Relaxed structures from a DFT study of the aqueous oxidation of the Si-Si bond of Si(SiH3)2(OH)-SiH3 (a cluster model of silicon) by HO2⁻; 4 further explicit waters, multistep oxidation

They can include metastable forms and fragments. Learned potentials proposed many of the starting structures.

The reactants' complex (19 H, 7 O and 4 Si atoms, charge -1, singlet), relaxed in B3LYP-D4 in a continuum of water:
30
pbc="F F F"
O 0.009 0.168 -0.066
Si -1.386 -0.16 0.703
Si -3.248 0.854 -0.333
Si -1.837 -2.476 0.77
Si -1.388 0.584 2.943
O 1.338 -1.717 -1.175
O 2.373 -2.017 -0.212
O 0.21 1.832 -2.117
O 1.97 1.523 1.068
O 3.817 0.27 -0.561
O 2.336 0.235 -2.971
H 0.785 -0.986 -0.709
H -3.395 0.417 -1.75
H -4.509 0.502 0.379
H -3.137 2.341 -0.34
H -3.103 -2.744 1.51
H -0.749 -3.231 1.454
H -1.986 -3.052 -0.596
H -0.289 -0.04 3.734
H -2.675 0.238 3.61
H -1.215 2.061 3.038
H 2.991 -1.241 -0.311
H 0.067 1.215 -1.338
H -0.567 1.711 -2.682
H 2.083 1.185 1.969
H 1.199 1.005 0.687
H 3.235 0.796 0.041
H 3.434 0.418 -1.454
H 1.616 0.881 -2.78
H 2.022 -0.573 -2.51

The products' complex (19 H, 7 O and 4 Si atoms, charge -1, singlet), relaxed in B3LYP-D4 in a continuum of water:
30
pbc="F F F"
O -0.061 -0.184 0.544
Si 1.334 -0.185 -0.255
Si 1.313 -1.843 -1.937
Si 3.172 -0.42 1.206
Si 0.798 2.667 -1.395
O 1.583 1.265 -1.049
O -2.988 2.192 0.838
O -0.642 1.689 2.317
O -0.812 -2.504 1.604
O -2.58 -2.746 -0.572
O -2.275 0.049 -0.869
H -2.575 -1.79 -0.796
H 1.132 -3.203 -1.356
H 0.189 -1.61 -2.889
H 2.574 -1.868 -2.733
H 4.476 -0.383 0.485
H 3.112 -1.713 1.945
H 3.189 0.674 2.22
H -0.471 2.395 -2.117
H 1.684 3.486 -2.255
H 0.491 3.418 -0.153
H -0.514 -1.611 1.259
H -2.198 2.107 1.418
H -0.37 0.979 1.66
H -1.266 -2.315 2.438
H -0.021 2.416 2.165
H -1.994 -2.785 0.217
H -2.849 1.483 0.173
H -1.406 -0.027 -0.362
H -2.026 0.366 -1.75

An intermediate (19 H, 7 O and 4 Si atoms, charge -1, singlet), relaxed in B3LYP-D4 in a continuum of water:
30
pbc="F F F"
O -0.95 0.815 0.519
Si -0.472 0.21 -1.008
Si -0.423 2.595 -1.734
Si -2.112 -0.299 -2.621
Si 1.79 -0.024 -1.667
O -1.595 -2.11 0.097
O -0.336 -1.53 -0.386
O -1.353 -1.027 2.593
O 1.187 1.81 1.962
O 1.24 -0.664 3.262
O 1.579 -2.51 1.255
H 1.501 -1.31 2.562
H 0.047 2.87 -3.134
H 0.434 3.494 -0.888
H -1.774 3.253 -1.683
H -3.438 0.273 -2.237
H -1.753 0.354 -3.916
H -2.348 -1.741 -2.925
H 1.904 0.414 -3.089
H 2.462 -1.355 -1.578
H 2.634 0.92 -0.874
H 0.899 -2.157 0.621
H -0.446 -0.909 2.985
H -1.995 -0.823 3.29
H 1.92 1.921 1.339
H 0.417 1.553 1.399
H 1.328 0.219 2.834
H -1.589 -1.859 1.052
H -1.16 0.161 1.222
H 2.403 -2.548 0.747
